Relaxed structures from a DFT study of these cases:
- a Si dangling bond (backed by three Si, a centre of the Pb family) with added S near the interface of Si4O5N2 on Si(001)
- a Si dangling bond (backed by three Si, a centre of the Pb family) near the interface of Si4O5N2 on Si(001)

They can include metastable forms and reference structures, such as a clean host or a free molecule. Learned potentials proposed many of the starting structures, and made any amorphous part.

A periodic cell (H5N22O54SSi154, charge -1), relaxed in r2SCAN:
236
Lattice="11.5491 0 0 0 11.5491 0 -0.5436 -0.5228 28.8671" pbc="T T T"
O 10.911 7.302 0.16
O 0.396 11.34 0.299
O 3.306 11.315 0.324
Si 10.3 11.41 0.499
Si 2.199 3.55 0.626
Si 9.299 3.844 0.576
O 5.151 6.025 0.588
Si 4.951 11.255 0.617
Si 4.575 7.537 0.65
Si 5.2 3.284 0.81
Si 9.468 7.446 1.002
Si 2.275 7.585 1.014
Si 1.847 11.343 1.119
Si 9.563 1.783 1.81
O 5.561 8.072 1.834
Si 5.471 5.232 2.032
Si 1.795 5.515 2.009
Si 9.554 9.574 1.967
Si 5.489 1.459 2.125
Si 1.841 1.824 2.219
Si 9.372 5.516 2.232
Si 5.541 9.664 2.283
Si 1.823 9.417 2.382
Si 7.586 1.711 3.264
Si 11.36 1.848 3.407
Si 11.406 5.548 3.421
Si 7.386 5.598 3.423
Si 7.619 9.645 3.398
Si 3.649 5.551 3.502
Si 11.343 9.445 3.518
Si 3.7 1.716 3.624
Si 3.697 9.559 3.74
Si 7.501 3.639 4.737
Si 7.501 7.599 4.714
Si 7.587 -0.073 4.827
Si 11.362 7.485 4.813
Si 11.37 11.439 4.787
Si 3.704 3.676 4.913
Si 11.386 3.691 4.854
Si 3.705 7.503 4.876
Si 3.65 11.441 5.054
Si 9.416 7.515 6.141
Si 1.752 3.669 6.236
Si 5.648 3.66 6.22
Si 9.425 3.684 6.161
Si 1.741 7.519 6.191
Si 5.645 7.543 6.196
Si 5.664 11.416 6.236
Si 9.485 11.432 6.201
Si 1.675 11.424 6.259
Si 9.434 5.607 7.542
Si 1.717 9.46 7.541
Si 9.457 9.462 7.515
Si 1.731 1.771 7.62
Si 5.633 1.76 7.608
Si 9.466 1.784 7.58
Si 1.754 5.611 7.582
Si 5.659 5.609 7.563
Si 5.628 9.467 7.569
Si 3.684 1.744 8.935
Si 3.705 5.613 8.925
Si 11.366 5.608 8.936
Si 3.654 9.477 8.883
Si 7.559 9.467 8.924
Si 11.368 9.467 8.916
Si 7.549 1.755 8.956
Si 11.376 1.769 8.973
Si 7.554 5.601 8.953
Si -0.161 -0.176 10.323
Si 3.665 -0.182 10.291
Si 7.544 -0.17 10.322
Si -0.159 3.68 10.321
Si 3.691 3.666 10.284
Si 7.538 3.67 10.309
Si 7.565 7.545 10.284
Si -0.157 7.562 10.282
Si 3.668 7.573 10.265
Si 5.611 7.614 11.593
Si 1.773 -0.184 11.706
Si 5.582 -0.176 11.651
Si 9.471 -0.162 11.696
Si 1.784 3.646 11.675
Si 9.458 3.628 11.657
Si 5.603 3.672 11.655
Si 1.755 7.527 11.676
Si 9.491 7.566 11.653
Si 9.526 5.586 12.908
Si 5.526 5.68 12.883
Si 5.554 1.73 13.024
Si 1.774 5.57 13.019
Si 1.774 1.736 13.092
Si 9.468 1.741 13.099
Si 1.823 9.438 13.083
Si 5.658 9.486 13.058
Si 9.464 9.476 13.07
Si 7.524 5.753 14.05
Si 7.475 1.701 14.386
Si -0.17 5.401 14.354
Si 3.697 5.649 14.386
Si -0.145 9.423 14.398
Si -0.149 1.718 14.495
Si 3.687 1.793 14.49
Si 3.779 9.412 14.464
Si 7.566 9.598 14.501
Si 7.328 3.837 15.288
Si -0.156 7.386 15.55
Si 7.503 7.531 15.593
Si -0.172 -0.242 15.834
Si 3.767 -0.203 15.797
Si 3.564 3.775 15.85
Si 3.738 7.502 15.879
Si -0.213 3.568 15.975
Si 7.617 -0.054 16.051
Si 9.069 3.835 16.748
Si 5.609 4.419 16.793
Si 9.45 7.084 16.784
Si 5.758 6.777 16.959
Si 1.659 7.153 16.987
Si 1.795 -0.191 17.069
Si 5.59 -0.107 17.33
S 2.625 1.779 17.375
N 9.226 5.423 17.4
Si 9.663 -0.061 17.474
Si 1.729 4.001 17.464
O 1.692 5.678 17.679
O 8.29 2.74 17.77
O 1.321 8.233 18.171
O 6.026 3.922 18.34
O 5.355 10.073 18.269
N 5.684 1.288 18.416
N 9.722 7.616 18.434
O 10.178 1.105 18.532
O 6.253 6.974 18.518
O 9.456 10.213 18.461
Si 6.891 2.57 18.595
Si 9.614 5.984 18.944
Si 1.82 -0.068 19.397
Si 9.355 8.929 19.438
O 11.012 5.383 19.469
O 3.387 8.653 19.642
Si 4.402 9.926 19.608
N 3.537 -0.133 19.657
Si 4.464 1.339 19.699
Si 1.761 8.459 19.711
Si 1.87 3.091 19.8
N 0.99 1.481 19.9
Si 7.087 7.073 19.904
Si 10.826 1.322 20.025
N 7.765 8.671 20.035
O 7.389 2.331 20.108
N 8.415 5.917 20.139
N 1.175 10.029 20.198
N 3.43 2.573 20.45
O 1.268 7.123 20.572
O 7.502 -0.283 20.83
Si 0.404 5.703 20.75
O 10.33 9.04 20.785
O 10.542 0.011 20.924
O 10.103 2.505 20.884
O 1.331 4.34 20.856
O 5.386 9.689 20.875
H 6.093 6.863 20.957
Si 6.991 9.756 21.093
Si 6.976 1.212 21.227
Si -0.166 10.221 21.233
N 5.295 1.214 21.291
Si 8.997 5.646 21.728
H 2.771 0.659 22.044
Si 3.806 1.696 21.989
N 10.738 5.878 22.015
O 8.617 4.163 22.25
Si 9.212 2.662 22.252
O 7.929 1.676 22.458
O 8.097 6.697 22.577
O 7.326 9.286 22.627
O 0.409 10.42 22.75
Si 7.232 7.828 23.324
O 5.642 7.441 23.373
O 10.147 2.405 23.544
O 3.926 2.078 23.592
H 1.311 4.801 23.7
Si 10.96 6.176 23.698
O 10.804 7.763 24.061
Si 0.983 10.927 24.198
O 2.506 -0.048 24.342
H 7.079 4.397 24.325
N 0.858 5.476 24.303
O 3.222 8.103 24.339
O 9.66 5.553 24.468
O 0.071 0.598 24.73
Si 4.703 7.524 24.686
Si 3.58 1.07 24.858
N 7.834 7.758 24.93
Si 10.458 1.689 24.951
N 0.876 9.505 25.147
N 7.114 4.962 25.163
Si 8.389 6.097 25.315
Si 10.902 8.769 25.335
O 4.909 0.294 25.39
O 4.6 6.037 25.369
O 9.784 9.93 25.426
Si 2.192 8.518 25.546
O 9.183 0.935 25.611
N 5.373 8.627 25.824
O 10.924 2.84 25.976
Si 1.347 5.564 25.956
Si 7.054 8.838 26.039
N 7.262 10.559 26.02
O 3.036 1.974 26.093
Si 5.736 5.155 26.157
O 1.81 7.091 26.219
Si 8.89 11.023 26.24
O 2.48 4.488 26.39
Si 5.916 -0.068 26.628
O 10.87 7.929 26.714
O 2.957 9.392 26.659
N 5.101 3.683 26.783
N 8.867 6.161 26.945
Si 3.406 3.295 26.99
N 0.008 5.276 27.008
Si 4.45 9.111 27.172
O 6.481 1.306 27.282
Si -0.403 3.641 27.349
O 6.291 6.04 27.414
Si 10.456 6.525 27.421
O 7.448 8.389 27.558
O 9.221 11.007 27.835
Si 6.085 2.761 27.912
Si 7.624 6.801 27.947
N 5.093 10.555 27.869
O 0.732 2.834 28.162
O 4.375 7.899 28.223
O 9.92 3.634 28.373
O 7.452 3.437 28.454
H 1.212 7.314 28.527
N 3.196 2.981 28.708

A periodic cell (H5N22O54SSi154, charge -1), relaxed in r2SCAN:
236
Lattice="11.5491 0 0 0 11.5491 0 -0.5436 -0.5228 28.8671" pbc="T T T"
O 10.91 7.296 0.166
O 3.307 11.327 0.325
O 0.397 11.352 0.299
Si 10.302 11.419 0.503
Si 2.195 3.562 0.641
Si 9.297 3.848 0.564
O 5.149 6.03 0.587
Si 4.95 11.26 0.623
Si 4.574 7.542 0.65
Si 5.193 3.288 0.814
Si 9.466 7.452 1.005
Si 2.275 7.591 1.011
Si 1.848 11.354 1.118
Si 9.565 1.793 1.807
O 5.56 8.076 1.834
Si 5.472 5.237 2.03
Si 1.797 5.527 2.014
Si 9.557 9.582 1.964
Si 5.49 1.465 2.127
Si 1.843 1.832 2.223
Si 9.379 5.517 2.225
Si 5.541 9.668 2.283
Si 1.824 9.425 2.376
Si 7.588 1.722 3.258
Si 11.361 1.86 3.403
Si 7.391 5.603 3.413
Si 11.408 5.558 3.42
Si 7.621 9.653 3.39
Si 3.653 5.561 3.501
Si 11.346 9.455 3.512
Si 3.702 1.727 3.623
Si 3.696 9.567 3.735
Si 7.504 3.648 4.731
Si 7.505 7.607 4.701
Si 7.59 -0.064 4.816
Si 11.365 7.496 4.806
Si 11.373 11.45 4.777
Si 3.708 3.687 4.911
Si 11.389 3.701 4.851
Si 3.707 7.513 4.871
Si 3.65 11.45 5.046
Si 9.418 7.527 6.129
Si 1.677 -0.113 6.25
Si 9.489 -0.105 6.186
Si 1.756 3.68 6.232
Si 5.653 3.671 6.213
Si 9.428 3.695 6.153
Si 1.744 7.531 6.184
Si 5.651 7.555 6.183
Si 5.667 11.428 6.22
Si 9.438 5.621 7.53
Si 1.72 9.474 7.53
Si 5.632 9.482 7.549
Si 9.461 9.476 7.497
Si 1.736 1.78 7.611
Si 5.638 1.768 7.594
Si 9.47 1.792 7.566
Si 1.759 5.624 7.575
Si 5.665 5.625 7.552
Si 3.692 1.754 8.922
Si 7.554 1.761 8.94
Si 3.712 5.63 8.912
Si 7.56 5.621 8.94
Si 11.368 5.624 8.923
Si 3.661 9.494 8.865
Si 7.562 9.49 8.898
Si 11.369 9.481 8.899
Si 11.378 1.778 8.959
Si 3.678 7.594 10.248
Si -0.16 -0.167 10.309
Si 3.675 -0.172 10.28
Si 7.549 -0.16 10.311
Si -0.157 3.692 10.3
Si 3.701 3.678 10.264
Si 7.542 3.68 10.279
Si -0.153 7.58 10.266
Si 7.572 7.578 10.257
Si 5.591 -0.171 11.646
Si 9.457 3.645 11.628
Si 1.79 3.661 11.644
Si 5.616 3.681 11.63
Si 5.625 7.642 11.568
Si 9.49 7.61 11.63
Si 1.778 -0.179 11.684
Si 9.475 -0.147 11.687
Si 1.764 7.551 11.653
Si 9.502 5.62 12.849
Si 5.55 5.701 12.835
Si 5.575 1.742 13.006
Si 1.786 5.589 12.977
Si 1.778 1.747 13.053
Si 9.468 1.764 13.076
Si 1.831 9.453 13.075
Si 5.666 9.491 13.062
Si 9.483 9.502 13.08
Si 7.526 5.766 14.035
Si -0.194 5.468 14.26
Si 3.728 5.642 14.319
Si 7.488 1.712 14.385
Si 3.694 1.781 14.441
Si -0.12 9.467 14.416
Si -0.141 1.753 14.454
Si 3.779 9.404 14.465
Si 7.58 9.605 14.505
Si 7.317 3.852 15.282
Si -0.125 7.404 15.534
Si 7.525 7.532 15.592
Si -0.13 -0.171 15.84
Si 3.797 -0.196 15.777
Si 3.567 3.761 15.784
Si -0.244 3.656 15.858
Si 3.73 7.462 15.853
Si 7.638 -0.044 16.057
Si 9.064 3.858 16.739
Si 5.593 4.418 16.789
Si 9.485 7.083 16.783
Si 5.762 6.776 16.942
Si 1.672 6.915 16.937
Si 1.862 -0.009 17.05
Si 1.693 4.446 17.118
Si 5.604 -0.095 17.332
N 9.273 5.427 17.416
Si 9.695 -0.04 17.479
S 2.733 1.905 17.459
O 8.305 2.751 17.762
O 1.369 7.894 18.236
O 6.027 3.914 18.33
O 5.348 10.08 18.259
N 5.703 1.284 18.432
N 9.759 7.624 18.428
O 6.27 6.965 18.5
O 9.492 10.221 18.453
O 10.205 1.117 18.551
Si 6.905 2.568 18.593
O 1.845 4.13 18.739
Si 9.667 5.997 18.96
Si 1.836 -0.07 19.383
Si 9.376 8.934 19.427
O 11.072 5.415 19.503
O 3.403 8.644 19.631
Si 4.41 9.926 19.608
N 3.542 -0.136 19.682
Si 4.455 1.351 19.705
Si 1.79 8.367 19.718
N 1.01 1.506 19.946
Si 7.109 7.073 19.883
Si 10.844 1.325 20.049
Si 1.877 3.094 20.025
N 7.781 8.674 20.011
O 7.413 2.333 20.104
N 8.444 5.927 20.133
N 1.169 9.978 20.109
N 3.444 2.57 20.555
O 1.324 7.075 20.682
O 7.535 -0.29 20.813
Si 0.413 5.673 20.841
O 10.338 9.026 20.784
O 10.583 -0.006 20.925
O 10.107 2.497 20.905
H 6.115 6.862 20.936
O 5.404 9.686 20.864
O 1.243 4.254 21.103
Si 7.01 9.753 21.078
Si 7 1.201 21.213
Si -0.131 10.192 21.202
N 5.325 1.197 21.287
Si 8.984 5.649 21.735
Si 3.857 1.652 22.034
N 10.71 5.889 22.045
H 2.851 0.586 22.086
O 8.596 4.162 22.241
Si 9.205 2.669 22.261
O 7.938 1.663 22.457
O 8.072 6.687 22.582
O 7.338 9.281 22.613
O 0.489 10.379 22.705
Si 7.223 7.832 23.323
O 5.631 7.457 23.373
O 3.955 2.059 23.627
O 10.13 2.44 23.563
H 1.26 4.772 23.709
Si 10.939 6.175 23.722
O 10.785 7.76 24.085
Si 0.992 10.91 24.172
H 7.067 4.4 24.335
N 0.846 5.477 24.307
O 3.215 8.112 24.343
O 2.505 -0.053 24.366
O 9.641 5.545 24.485
O 0.048 0.577 24.653
Si 4.697 7.535 24.689
Si 3.58 1.059 24.887
Si 10.468 1.686 24.942
N 7.823 7.763 24.932
N 0.868 9.505 25.145
N 7.1 4.967 25.172
Si 8.373 6.102 25.324
O 4.905 0.282 25.414
O 4.591 6.048 25.375
Si 10.897 8.772 25.351
O 9.779 9.932 25.438
O 9.198 0.941 25.623
Si 2.185 8.52 25.55
N 5.368 8.638 25.826
O 10.984 2.813 25.97
Si 1.34 5.563 25.956
Si 7.049 8.846 26.041
N 7.264 10.567 26.027
O 3.031 1.968 26.114
Si 5.724 5.163 26.165
O 1.802 7.091 26.219
Si 8.891 11.031 26.248
O 2.47 4.486 26.391
Si 5.921 -0.065 26.645
O 10.87 7.934 26.732
O 2.948 9.392 26.666
N 5.091 3.69 26.789
Si 3.397 3.298 26.999
N -0.002 5.273 27.007
N 8.858 6.171 26.952
Si 4.445 9.118 27.176
O 6.482 1.314 27.292
Si -0.401 3.633 27.342
O 6.284 6.05 27.419
Si 10.45 6.525 27.426
O 7.441 8.398 27.562
O 9.217 11.014 27.843
Si 6.075 2.768 27.918
N 5.095 10.556 27.88
Si 7.616 6.811 27.953
O 0.719 2.842 28.188
O 4.372 7.904 28.224
O 9.89 3.61 28.324
O 7.43 3.456 28.471
H 1.21 7.314 28.524
N 3.188 2.99 28.717

A periodic cell (H5N22O54SSi154, charge -1), relaxed in r2SCAN:
236
Lattice="11.5491 0 0 0 11.5491 0 -0.5436 -0.5228 28.8671" pbc="T T T"
O 10.895 7.272 0.159
O 0.387 11.349 0.296
O 3.297 11.322 0.322
Si 10.292 11.41 0.494
Si 9.285 3.834 0.583
O 5.148 6.013 0.601
Si 4.935 11.23 0.642
Si 2.19 3.556 0.66
Si 4.56 7.518 0.663
Si 5.199 3.281 0.838
Si 9.451 7.433 0.999
Si 2.258 7.586 1.009
Si 1.838 11.351 1.116
Si 9.547 1.781 1.809
O 5.531 8.06 1.855
Si 9.536 9.572 1.948
Si 1.772 5.526 2.013
Si 5.477 1.448 2.135
Si 5.465 5.231 2.05
Si 1.827 1.826 2.228
Si 9.355 5.511 2.234
Si 5.513 9.652 2.302
Si 1.806 9.423 2.373
Si 7.571 1.725 3.261
Si 11.342 1.864 3.402
Si 7.374 5.613 3.425
Si 11.387 5.563 3.418
Si 7.604 9.657 3.385
Si 3.627 5.563 3.497
Si 11.324 9.46 3.502
Si 3.685 1.728 3.625
Si 3.666 9.569 3.745
Si 7.482 3.656 4.732
Si 7.484 7.619 4.702
Si 7.569 -0.058 4.812
Si 11.367 3.71 4.848
Si 11.342 7.504 4.798
Si 11.351 11.457 4.769
Si 3.679 3.693 4.905
Si 3.678 7.514 4.867
Si 3.625 -0.092 5.048
Si 9.406 3.716 6.15
Si 9.398 7.544 6.121
Si 1.65 -0.098 6.245
Si 5.643 -0.105 6.213
Si 9.468 -0.086 6.177
Si 1.729 3.696 6.229
Si 5.623 3.69 6.202
Si 1.717 7.544 6.178
Si 5.622 7.569 6.172
Si 5.631 5.643 7.54
Si 9.411 5.645 7.525
Si 1.694 9.49 7.52
Si 5.601 9.496 7.532
Si 9.439 9.496 7.48
Si 1.706 1.799 7.604
Si 5.605 1.792 7.578
Si 9.444 1.816 7.556
Si 1.729 5.642 7.571
Si 3.663 1.78 8.911
Si 7.52 1.8 8.915
Si 3.682 5.659 8.907
Si 7.523 5.651 8.924
Si 11.34 5.657 8.919
Si 3.635 9.518 8.851
Si 7.534 9.511 8.866
Si 11.341 9.509 8.883
Si 11.349 1.807 8.951
Si 3.644 7.627 10.242
Si 7.527 7.61 10.234
Si -0.192 -0.139 10.291
Si 3.646 -0.145 10.262
Si 7.509 -0.13 10.256
Si -0.188 3.725 10.29
Si 3.672 3.707 10.254
Si 7.515 3.716 10.264
Si -0.188 7.621 10.258
Si 5.574 -0.138 11.607
Si 9.415 -0.126 11.626
Si 1.758 3.703 11.632
Si 5.592 3.721 11.616
Si 9.427 3.671 11.618
Si 1.729 7.621 11.647
Si 9.439 7.634 11.6
Si 5.591 7.714 11.561
Si 1.748 -0.147 11.661
Si 9.479 5.653 12.834
Si 5.547 5.762 12.8
Si 1.745 5.649 12.947
Si 1.739 1.782 13.024
Si 5.577 1.764 12.967
Si 9.428 1.76 13.028
Si 9.392 9.537 13.015
Si 1.781 9.517 13.094
Si 5.6 9.568 13.07
Si 7.509 5.806 14.028
Si 3.708 5.828 14.248
Si -0.217 5.516 14.257
Si -0.236 9.533 14.34
Si -0.194 1.678 14.398
Si 7.47 1.729 14.37
Si 3.689 1.825 14.365
Si 3.726 9.596 14.52
Si 7.527 9.648 14.497
Si 7.307 3.877 15.255
Si 3.681 3.871 15.508
Si -0.212 7.507 15.474
Si 7.493 7.569 15.586
Si 11.206 3.579 15.729
Si -0.125 -0.207 15.851
Si 3.659 0.015 15.872
Si 3.73 7.626 15.86
Si 7.599 -0.008 16.067
Si 9.031 3.854 16.727
Si 1.714 4.137 16.752
Si 5.598 4.453 16.768
Si 9.453 7.097 16.767
Si 5.739 6.812 16.936
Si 1.617 7.275 16.874
Si 1.782 10.923 17.05
Si 5.536 -0.024 17.329
O 1.573 5.678 17.255
N 9.279 5.422 17.382
Si 9.694 -0.049 17.477
O 8.286 2.753 17.766
O 5.325 10.094 18.185
S 2.792 3.235 18.332
O 6.03 3.928 18.304
O 1.249 7.976 18.29
N 9.764 7.605 18.415
O 9.501 10.204 18.447
N 5.66 1.309 18.509
O 6.271 6.958 18.493
O 10.207 1.099 18.572
Si 6.89 2.58 18.614
Si 9.69 5.975 18.928
Si 1.83 -0.114 19.333
Si 9.398 8.914 19.419
O 11.097 5.378 19.46
Si 4.405 9.911 19.541
N 3.55 -0.134 19.648
O 3.399 8.629 19.602
Si 1.781 8.382 19.743
Si 4.532 1.271 19.882
Si 7.131 7.04 19.866
N 1.013 1.386 20.038
N 7.805 8.634 19.998
Si 10.843 1.271 20.07
O 7.428 2.319 20.118
N 8.469 5.888 20.109
Si 1.953 2.86 20.224
N 1.193 9.978 20.175
O 1.347 7.047 20.679
O 7.614 -0.343 20.775
Si 0.434 5.653 20.791
O 10.362 8.995 20.777
O 5.424 9.681 20.783
N 3.464 2.357 20.865
O 10.168 2.488 20.917
O 1.306 4.231 20.938
H 6.142 6.818 20.924
O 10.534 -0.044 20.953
Si 7.024 9.72 21.043
Si 7.108 1.142 21.217
Si -0.134 10.179 21.23
N 5.447 1.075 21.392
Si 9.002 5.613 21.713
N 10.743 5.827 22.022
Si 3.984 1.401 22.222
O 8.615 4.129 22.234
H 3.187 0.173 22.273
Si 9.269 2.654 22.273
O 8.046 1.599 22.454
O 8.092 6.66 22.559
O 7.313 9.244 22.587
O 0.457 10.371 22.747
Si 7.223 7.794 23.304
O 5.631 7.412 23.372
O 10.188 2.447 23.582
H 1.303 4.762 23.719
Si 10.951 6.135 23.706
O 3.98 1.95 23.756
O 10.787 7.723 24.059
Si 0.964 10.872 24.222
H 7.053 4.375 24.313
N 0.85 5.442 24.316
O 3.214 8.074 24.354
O 2.468 -0.103 24.469
O 9.646 5.512 24.467
O 0.032 0.546 24.708
Si 4.697 7.493 24.69
N 7.828 7.726 24.913
Si 3.558 0.973 25.011
Si 10.455 1.663 24.963
N 7.098 4.927 25.158
N 0.857 9.452 25.166
Si 8.375 6.06 25.31
Si 10.883 8.722 25.338
O 4.588 6.002 25.367
O 9.774 9.895 25.425
O 4.882 0.184 25.495
O 9.163 0.907 25.587
Si 2.186 8.481 25.566
N 5.371 8.59 25.832
O 10.937 2.775 26.019
Si 1.341 5.527 25.969
Si 7.053 8.802 26.033
N 7.263 10.524 26.038
O 3.018 1.904 26.216
Si 5.722 5.119 26.158
O 1.81 7.051 26.236
Si 8.887 10.998 26.235
O 2.469 4.441 26.39
Si 5.933 -0.123 26.698
O 10.851 7.883 26.714
O 2.956 9.357 26.676
N 5.09 3.648 26.794
N 8.852 6.117 26.941
Si 3.395 3.272 27.036
N 0 5.239 27.016
Si 4.452 9.072 27.187
O 6.477 1.269 27.328
Si -0.403 3.607 27.374
O 6.279 6.006 27.411
Si 10.439 6.482 27.424
O 7.452 8.35 27.549
O 9.226 11.008 27.826
Si 6.077 2.737 27.932
Si 7.612 6.763 27.944
N 5.111 10.492 27.92
O 0.734 2.816 28.194
O 4.374 7.854 28.226
O 7.446 3.426 28.449
O 9.915 3.617 28.389
H 1.194 7.317 28.524
N 3.192 3 28.754

A periodic cell (H5N22O54SSi154, net moment 1 μB), relaxed in r2SCAN:
236
Lattice="11.5491 0 0 0 11.5491 0 -0.5436 -0.5228 28.8671" pbc="T T T"
O 10.909 7.301 0.174
O 3.305 11.335 0.322
O 0.395 11.358 0.298
Si 10.3 11.424 0.497
Si 2.195 3.56 0.64
Si 9.294 3.852 0.58
O 5.148 6.032 0.593
Si 4.947 11.261 0.623
Si 4.571 7.543 0.655
Si 5.2 3.29 0.822
Si 9.463 7.456 1.01
Si 2.27 7.597 1.011
Si 1.846 11.36 1.117
Si 9.559 1.796 1.811
O 5.55 8.078 1.845
Si 5.468 5.242 2.037
Si 1.789 5.531 2.01
Si 9.55 9.589 1.961
Si 5.487 1.465 2.133
Si 1.835 1.837 2.226
Si 9.368 5.526 2.236
Si 5.532 9.672 2.285
Si 1.819 9.432 2.375
Si 7.582 1.731 3.262
Si 11.353 1.871 3.407
Si 7.381 5.617 3.422
Si 11.402 5.568 3.42
Si 7.614 9.665 3.389
Si 3.642 5.569 3.499
Si 11.339 9.468 3.51
Si 3.695 1.736 3.624
Si 3.687 9.579 3.738
Si 7.494 3.66 4.734
Si 7.496 7.623 4.704
Si 7.581 -0.053 4.818
Si 11.358 7.509 4.803
Si 11.364 11.461 4.779
Si 3.696 3.697 4.909
Si 11.378 3.715 4.854
Si 3.698 7.523 4.869
Si 3.64 -0.087 5.048
Si 9.412 7.546 6.127
Si 5.656 -0.106 6.219
Si 9.479 -0.089 6.188
Si 1.745 3.696 6.233
Si 5.639 3.684 6.212
Si 9.415 3.715 6.158
Si 1.735 7.547 6.182
Si 5.64 7.569 6.183
Si 1.667 -0.098 6.251
Si 5.649 5.638 7.548
Si 9.424 5.647 7.532
Si 1.709 9.489 7.529
Si 5.618 9.498 7.547
Si 9.45 9.493 7.498
Si 1.724 1.797 7.612
Si 5.625 1.783 7.593
Si 9.458 1.811 7.568
Si 1.746 5.642 7.573
Si 3.68 1.773 8.921
Si 7.54 1.782 8.939
Si 7.54 5.647 8.938
Si 11.357 5.645 8.922
Si 3.699 5.651 8.912
Si 3.649 9.513 8.865
Si 7.547 9.508 8.895
Si 11.358 9.502 8.897
Si 11.367 1.799 8.96
Si 3.662 -0.152 10.278
Si -0.173 -0.144 10.308
Si 7.537 -0.142 10.306
Si -0.165 3.715 10.301
Si 3.693 3.699 10.26
Si 7.547 3.706 10.273
Si -0.177 7.604 10.262
Si 3.657 7.617 10.251
Si 7.526 7.603 10.263
Si 5.579 -0.14 11.639
Si 1.784 3.684 11.643
Si 5.619 3.732 11.611
Si 9.454 3.651 11.636
Si 1.741 7.579 11.648
Si 9.452 7.608 11.608
Si 5.581 7.697 11.601
Si 1.765 -0.153 11.682
Si 9.46 -0.138 11.681
Si 9.487 5.631 12.847
Si 5.549 5.739 12.843
Si 5.616 1.79 12.963
Si 1.761 5.619 12.968
Si 9.417 9.493 13.042
Si 1.776 1.77 13.057
Si 9.485 1.761 13.086
Si 1.778 9.483 13.077
Si 5.598 9.565 13.114
Si 7.522 5.793 14.049
Si -0.209 5.454 14.258
Si 3.706 5.762 14.302
Si 7.498 1.737 14.381
Si 3.739 1.896 14.372
Si -0.202 9.404 14.364
Si -0.124 1.715 14.481
Si 3.675 9.513 14.535
Si 7.545 9.627 14.509
Si 7.325 3.872 15.287
Si -0.136 7.379 15.541
Si 7.525 7.561 15.605
Si 3.606 3.886 15.71
Si -0.228 -0.284 15.794
Si 3.762 0.032 15.867
Si -0.257 3.635 15.851
Si 3.721 7.538 15.905
Si 7.62 -0.022 16.05
Si 9.06 3.86 16.754
Si 5.613 4.458 16.794
Si 9.48 7.085 16.795
S 2.512 1.544 17.035
Si 5.771 6.813 16.962
Si 1.669 6.925 16.96
Si 1.694 4.435 17.073
Si 1.663 11.127 17.119
Si 5.608 -0.077 17.345
N 9.278 5.427 17.422
Si 9.657 -0.067 17.481
O 8.292 2.761 17.782
O 5.37 10.072 18.232
O 6.011 3.927 18.334
O 1.338 7.857 18.284
N 9.773 7.62 18.438
O 10.212 1.101 18.521
N 5.676 1.302 18.45
O 6.277 6.964 18.521
O 9.465 10.211 18.474
Si 6.892 2.587 18.613
O 1.918 3.819 18.592
Si 9.693 5.99 18.964
Si 1.836 -0.155 19.437
Si 9.377 8.917 19.445
O 11.115 5.411 19.481
N 3.554 -0.16 19.634
O 3.42 8.612 19.593
Si 4.427 9.891 19.573
Si 4.512 1.288 19.773
Si 1.812 8.322 19.758
N 1.037 1.435 19.907
Si 7.126 7.045 19.903
Si 10.857 1.285 20.019
Si 1.901 3.012 20.011
N 7.787 8.648 20.027
O 7.393 2.326 20.122
N 8.473 5.906 20.138
N 1.211 9.916 20.209
N 3.463 2.499 20.548
O 1.373 7.022 20.712
O 7.543 -0.313 20.804
Si 0.433 5.642 20.841
O 10.344 8.999 20.8
O 5.408 9.672 20.84
O 10.596 -0.046 20.886
O 10.143 2.463 20.888
H 6.132 6.814 20.95
O 1.282 4.218 21.012
Si 7.012 9.731 21.083
Si 7.029 1.176 21.233
Si -0.133 10.16 21.246
N 5.348 1.143 21.335
Si 9.005 5.625 21.745
N 10.738 5.85 22.046
H 2.873 0.523 22.089
Si 3.864 1.604 22.062
O 8.627 4.13 22.231
Si 9.251 2.643 22.258
O 7.988 1.631 22.456
O 8.089 6.673 22.575
O 7.331 9.264 22.616
O 0.444 10.406 22.749
Si 7.23 7.809 23.329
O 5.639 7.434 23.374
O 3.939 2.044 23.634
O 10.184 2.413 23.55
Si 10.957 6.158 23.73
H 1.236 4.706 23.761
O 10.806 7.745 24.08
Si 0.989 10.91 24.216
H 7.077 4.377 24.346
N 0.859 5.461 24.32
O 3.222 8.1 24.345
O 2.51 -0.066 24.376
O 9.645 5.533 24.475
O 0.074 0.586 24.724
Si 4.702 7.52 24.692
Si 3.579 1.045 24.91
N 7.835 7.748 24.932
Si 10.472 1.685 24.96
N 7.107 4.955 25.175
N 0.874 9.492 25.158
Si 8.382 6.086 25.331
O 4.914 0.278 25.417
O 4.596 6.034 25.377
Si 10.9 8.759 25.352
O 9.785 9.924 25.428
O 9.188 0.931 25.599
Si 2.196 8.51 25.556
N 5.376 8.625 25.826
O 10.94 2.831 25.985
Si 1.348 5.557 25.974
Si 7.057 8.835 26.041
N 7.268 10.556 26.024
O 3.03 1.961 26.127
Si 5.729 5.151 26.169
O 1.808 7.085 26.224
Si 8.894 11.023 26.24
O 2.478 4.478 26.4
Si 5.929 -0.073 26.651
O 10.867 7.925 26.731
O 2.96 9.387 26.666
N 5.097 3.678 26.793
Si 3.403 3.292 27.011
N 0.007 5.272 27.024
N 8.866 6.156 26.957
Si 4.456 9.11 27.178
O 6.489 1.305 27.298
Si -0.402 3.636 27.362
O 6.288 6.041 27.42
Si 10.454 6.52 27.437
O 7.452 8.387 27.559
O 9.225 11.02 27.832
Si 6.084 2.76 27.924
N 5.1 10.549 27.882
Si 7.62 6.801 27.956
O 0.73 2.831 28.179
O 4.381 7.897 28.227
O 9.911 3.629 28.371
O 7.445 3.449 28.463
H 1.207 7.328 28.525
N 3.194 2.989 28.727
